Relaxed structures: MgCdZn4P4

In MgCdZn4P4, every Zn atom was replaced by Cu or Hg. Each began in the structure of MgCdZn4P4, and the atoms and the lattice relaxed within its symmetry.

MgCdCu4P4 (C2/m), relaxed in PBEsol (VASP):
{"group": "C2/m", "cell": {"a": 14.641, "b": 3.746, "c": 6.358, "beta": 115.43}, "sites": [["Cd", "2a", 0, 0, 0], ["Cu", "4i", 0.1945, 0.5, 0.3677], ["Cu", "4i", 0.1961, 0, 0.8629], ["Mg", "2d", 0, 0.5, 0.5], ["P", "4i", 0.1276, 0, 0.463], ["P", "4i", 0.13, 0.5, 0.9614]]}

MgCdHg4P4 (C2/m), unstable to distortion according to a learned potential, relaxed in PBEsol (VASP):
{"group": "C2/m", "cell": {"a": 15.573, "b": 4.094, "c": 7.368, "beta": 116.7}, "sites": [["Cd", "2a", 0, 0, 0], ["Hg", "4i", 0.1774, 0.5, 0.3476], ["Hg", "4i", 0.1854, 0, 0.8494], ["Mg", "2d", 0, 0.5, 0.5], ["P", "4i", 0.1054, 0.5, 0.9512], ["P", "4i", 0.1082, 0, 0.462]]}
